Relaxed structures: P213 RhSi(100) on P42/mnm ZnSb2O6(100)

2 cells of RhSi(100) on 1 of ZnSb2O6(100), with [010] along [010]; the film is strained by −0.2% and −0.6% in the plane and +0.7% along its normal. The learned potential PET-MAD placed the film on the substrate, for up to three pairs of terminations. DFT then relaxed up to 6 Å on each side of the interface, with the rest of the substrate held and the rest of the film rigid, and the same atoms of each slab alone.

The interface (48 O, 20 Rh, 16 Sb, 20 Si and 8 Zn atoms), relaxed in r2SCAN+rVV10:
112
Lattice="4.6675 0 0 0 9.299 0 0 0 44.8" pbc="T T F"
O 2.943 2.947 7.281
O 2.948 6.352 7.282
O 3.112 0 7.443
Zn 2.572 4.65 8.12
Sb 2.387 1.566 8.43
Sb 2.388 7.731 8.43
O 1.287 0 9.145
O 1.242 3.003 9.224
O 1.242 6.295 9.222
O 3.711 4.65 9.848
O 3.666 1.577 9.895
O 3.665 7.724 9.895
Sb 4.65 3.098 10.729
Sb 4.65 6.203 10.728
Zn 0.031 0.002 10.783
O 0.886 4.651 11.601
O 0.945 1.612 11.651
O 0.945 7.689 11.651
O 3.228 0.001 12.206
O 3.271 3.051 12.163
O 3.272 6.248 12.164
Sb 2.334 1.559 13.081
Zn 2.334 4.65 13.081
Sb 2.334 7.74 13.081
O 1.449 0 13.966
O 1.404 3.04 14.011
O 1.404 6.259 14.011
O 3.737 1.609 14.485
O 3.783 4.65 14.53
O 3.737 7.689 14.485
Zn 0 0 15.415
Sb 0 3.091 15.415
Sb 0 6.208 15.415
O 0.93 1.609 16.345
O 0.885 4.65 16.299
O 0.93 7.689 16.345
O 3.264 3.04 16.819
O 3.264 6.259 16.819
O 3.218 0 16.864
Sb 2.334 1.559 17.748
Zn 2.334 4.65 17.748
Sb 2.334 7.74 17.748
O 1.449 0 18.633
O 1.404 3.04 18.678
O 1.404 6.259 18.678
O 3.737 1.609 19.152
O 3.783 4.65 19.198
O 3.737 7.689 19.152
Zn 0 0 20.082
Sb 0 3.091 20.082
Sb 0 6.208 20.082
O 0.928 1.615 20.999
O 0.884 4.652 20.987
O 0.917 7.682 21.012
O 3.254 3.069 21.46
O 3.251 6.24 21.515
O 3.245 9.26 21.523
Sb 2.368 1.554 22.354
Sb 2.293 7.727 22.42
Zn 2.404 4.653 22.52
O 1.433 0.044 23.232
O 1.511 3.01 23.377
O 1.375 6.276 23.416
O 3.789 1.654 23.731
O 3.644 7.618 23.855
O 3.989 4.572 24.019
Zn 4.302 0.006 24.523
Sb 0.209 3.018 24.851
Sb 0.057 6.264 24.912
O 0.954 8.213 25.476
O 1.606 4.599 25.64
O 2.978 0.431 26.137
Si 1.628 9.036 26.718
Si 1.895 5.035 27.23
Rh 4.465 1.299 27.325
Rh 4.202 5.907 27.484
Si 4.436 3.607 28.254
Si 4.336 8.235 28.322
Rh 2.064 2.799 28.388
Rh 1.95 7.329 28.385
Si 0.673 1.232 29.593
Rh 3.011 0.425 29.76
Rh 2.949 5.055 29.79
Si 0.563 5.907 29.753
Si 2.952 2.754 30.614
Si 2.94 7.414 30.627
Rh 0.637 3.662 30.685
Rh 0.633 8.307 30.674
Si 2.115 0.449 32.076
Rh 4.423 1.324 32.073
Si 2.096 5.088 32.107
Rh 4.403 5.967 32.109
Rh 2.08 2.733 32.98
Si 4.428 3.619 32.968
Rh 2.08 7.382 32.98
Si 4.428 8.269 32.968
Rh 2.962 0.417 34.417
Si 0.619 1.295 34.45
Rh 2.962 5.066 34.417
Si 0.619 5.944 34.45
Si 2.959 2.758 35.316
Rh 0.621 3.635 35.262
Si 2.959 7.408 35.316
Rh 0.621 8.284 35.262
Rh 4.42 1.276 36.732
Rh 4.42 5.925 36.732
Si 2.115 0.454 36.868
Si 2.115 5.104 36.868
Rh 2.065 2.804 37.527
Si 4.354 3.605 37.544
Rh 2.065 7.453 37.527
Si 4.354 8.255 37.544

The strained slab of P213 RhSi(100) alone (20 Rh and 20 Si atoms), relaxed in r2SCAN+rVV10:
40
Lattice="4.6675 0 0 0 9.299 0 0 0 23.04" pbc="T T F"
Si 2 0.462 6.537
Rh 4.394 1.244 6.493
Si 1.999 5.111 6.537
Rh 4.394 5.894 6.493
Si 4.431 3.578 7.166
Si 4.431 8.228 7.166
Rh 2.072 2.779 7.304
Rh 2.072 7.428 7.304
Si 0.607 1.304 8.732
Si 0.607 5.954 8.732
Rh 2.954 0.412 8.767
Rh 2.954 5.061 8.767
Si 2.949 2.757 9.598
Rh 0.626 3.647 9.622
Si 2.949 7.407 9.598
Rh 0.626 8.296 9.622
Si 2.095 0.434 11.094
Rh 4.417 1.316 11.076
Si 2.095 5.084 11.094
Rh 4.417 5.966 11.076
Si 4.431 3.625 11.947
Si 4.431 8.274 11.947
Rh 2.083 2.738 11.959
Rh 2.083 7.388 11.959
Rh 2.964 0.422 13.396
Si 0.621 1.3 13.429
Rh 2.964 5.072 13.396
Si 0.621 5.95 13.429
Rh 0.624 3.64 14.241
Rh 0.624 8.29 14.241
Si 2.961 2.764 14.296
Si 2.961 7.413 14.296
Rh 4.422 1.281 15.711
Rh 4.422 5.931 15.711
Si 2.118 0.459 15.847
Si 2.118 5.109 15.847
Rh 2.068 2.809 16.506
Si 4.356 3.611 16.524
Rh 2.068 7.459 16.506
Si 4.356 8.26 16.524
